Relaxed structures: P213 ZrOS(110) on Pm-3m SrTiO3(110)

1 cell of ZrOS(110) on 2 of SrTiO3(110), with [001] along [1-10]; the film is strained by −3.3% and −3.3% in the plane and +3.6% along its normal. The learned potential PET-MAD placed the film on the substrate, for up to three pairs of terminations. DFT then relaxed up to 6 Å on each side of the interface, with the rest of the substrate held and the rest of the film rigid, and the same atoms of each slab alone.

The interface (62 O, 20 S, 14 Sr, 14 Ti and 20 Zr atoms), relaxed in r2SCAN+rVV10:
130
Lattice="0 5.5182 0 -7.804 0 0 0 0 53.76" pbc="T T F"
O -5.85 4.438 6.865
O -1.948 4.438 6.865
O -7.802 2.602 7.771
O -3.9 2.602 7.771
Sr -7.802 0.075 7.948
Sr -3.901 0.075 7.948
Ti -5.852 3.034 7.894
Ti -1.95 3.034 7.894
O -5.852 1.203 9.184
O -1.95 1.203 9.184
O -5.854 3.964 9.444
O -1.952 3.964 9.444
Ti -5.851 0.065 10.671
Ti -1.949 0.065 10.671
Sr -7.803 2.793 10.718
Sr -3.901 2.793 10.718
O -3.902 5.502 10.679
O 0 5.502 10.679
O -5.853 1.38 12.064
O -1.951 1.38 12.064
O -5.853 4.139 12.064
O -1.951 4.139 12.064
Sr -3.902 0 13.444
Sr 0 0 13.444
Ti -5.853 2.759 13.444
O -3.902 2.759 13.444
Ti -1.951 2.759 13.444
O 0 2.759 13.444
O -5.853 1.38 14.823
O -1.951 1.38 14.823
O -5.853 4.139 14.823
O -1.951 4.139 14.823
Ti -5.853 0 16.203
O -3.902 0 16.203
Ti -1.951 0 16.203
O 0 0 16.203
Sr -3.902 2.759 16.203
Sr 0 2.759 16.203
O -5.853 1.38 17.582
O -1.951 1.38 17.582
O -5.853 4.139 17.582
O -1.951 4.139 17.582
Sr -3.902 0 18.962
Sr 0 0 18.962
Ti -5.853 2.759 18.962
O -3.902 2.759 18.962
Ti -1.951 2.759 18.962
O 0 2.759 18.962
O -5.913 4.194 20.262
O -1.914 4.183 20.265
O -5.822 1.437 20.443
O -1.989 1.427 20.436
Sr -7.791 2.762 21.566
Sr -3.858 2.786 21.617
O -3.92 5.391 21.625
O -0.022 0.121 21.758
Ti -5.786 5.514 21.754
Ti -1.929 5.516 21.776
O -6.009 3.896 22.866
O -1.8 3.872 22.869
O -5.697 0.98 23.419
O -2.164 0.962 23.41
O -0.016 2.388 24.142
O -3.929 2.934 24.08
Ti -5.747 2.734 24.24
Ti -1.831 2.717 24.293
Sr -0.021 5.371 24.49
Sr -3.86 5.264 24.995
O -6.222 3.869 25.692
O -1.845 3.92 25.659
S -4.274 2.044 26.694
S -0.834 1.349 27.026
O -3.6 4.881 27.44
Zr -6.613 2.837 27.455
Zr -2.232 3.514 27.8
O -0.251 4.131 28.046
O -6.192 1.148 28.623
Zr -4.184 0.664 28.838
O -2.948 2.249 29.335
S -5.504 3.947 29.533
Zr -7.567 5.485 29.522
S -2.235 4.949 30.105
S -0.288 2.212 30.803
Zr -2.799 2.689 31.397
S -4.874 1.222 31.478
O -7.371 5.003 31.534
Zr -6.136 3.475 32.126
O -4.164 3.971 32.294
O -2.276 1.215 32.799
Zr -0.298 0.714 32.992
O -6.873 2.243 33.58
S -1.568 3.985 33.617
Zr -3.646 5.457 33.645
S -6.156 4.95 34.271
S -4.19 2.187 34.995
Zr -6.694 2.697 35.621
S -0.967 1.225 35.651
O -3.474 4.998 35.686
Zr -2.241 3.474 36.276
O -0.262 3.971 36.474
O -6.178 1.215 36.979
Zr -4.2 0.714 37.172
O -2.971 2.243 37.76
S -5.47 3.985 37.797
Zr -7.548 5.457 37.825
S -2.254 4.95 38.451
S -0.288 2.187 39.175
S -4.869 1.225 39.831
Zr -2.792 2.697 39.801
O -7.376 4.998 39.866
Zr -6.143 3.474 40.456
O -4.164 3.971 40.654
O -2.276 1.215 41.159
Zr -0.298 0.714 41.352
O -6.848 2.229 41.908
S -1.549 3.988 42.007
Zr -3.62 5.437 42.049
S -6.14 4.973 42.679
S -4.162 2.211 43.346
Zr -6.646 2.686 43.913
S -0.928 1.236 43.962
O -3.47 5.015 44.134
Zr -2.24 3.492 44.782
O -0.171 3.891 44.879
O -6.157 1.509 45.503
Zr -4.152 0.788 45.581
Zr -7.53 5.505 45.962
O -3.07 2.323 46.1
S -5.509 4.449 46.78
S -1.99 5.109 46.908

The strained slab of P213 ZrOS(110) alone (20 O, 20 S and 20 Zr atoms), relaxed in r2SCAN+rVV10:
60
Lattice="0 5.5182 0 -7.804 0 0 0 0 33.6" pbc="T T F"
S -4.436 2.351 6.638
S -0.914 1.691 6.707
O -3.342 5.079 7.43
Zr -6.698 2.723 7.558
Zr -2.277 3.525 7.93
O -0.27 4.23 8.055
Zr -4.184 0.721 8.736
O -6.264 1.128 8.662
O -2.947 2.242 9.387
S -5.479 3.982 9.562
Zr -7.578 5.424 9.625
S -2.262 4.965 10.188
S -0.286 2.207 10.845
S -4.874 1.228 11.518
Zr -2.805 2.685 11.463
O -7.373 4.98 11.627
Zr -6.116 3.464 12.19
O -4.159 3.971 12.365
O -2.271 1.215 12.87
Zr -0.293 0.715 13.063
O -6.868 2.244 13.651
S -1.563 3.986 13.688
Zr -3.641 5.457 13.716
S -6.151 4.951 14.342
S -4.185 2.188 15.066
S -0.962 1.226 15.722
Zr -6.689 2.698 15.693
O -3.469 4.998 15.757
Zr -2.236 3.475 16.347
O -0.257 3.971 16.545
O -6.173 1.215 17.05
Zr -4.195 0.715 17.243
O -2.966 2.244 17.831
S -5.465 3.986 17.868
Zr -7.543 5.457 17.896
S -2.249 4.951 18.522
S -0.283 2.188 19.246
S -4.864 1.226 19.902
Zr -2.787 2.698 19.873
O -7.371 4.998 19.937
Zr -6.138 3.475 20.527
O -4.159 3.971 20.725
O -2.271 1.215 21.23
Zr -0.293 0.715 21.423
O -6.843 2.229 21.979
S -1.544 3.989 22.078
Zr -3.615 5.437 22.12
S -6.135 4.974 22.75
S -4.157 2.212 23.417
S -0.923 1.236 24.033
Zr -6.641 2.686 23.984
O -3.465 5.016 24.205
Zr -2.235 3.493 24.853
O -0.166 3.892 24.95
O -6.152 1.51 25.574
Zr -4.146 0.789 25.653
Zr -7.525 5.506 26.033
O -3.065 2.324 26.171
S -5.504 4.45 26.851
S -1.985 5.11 26.979
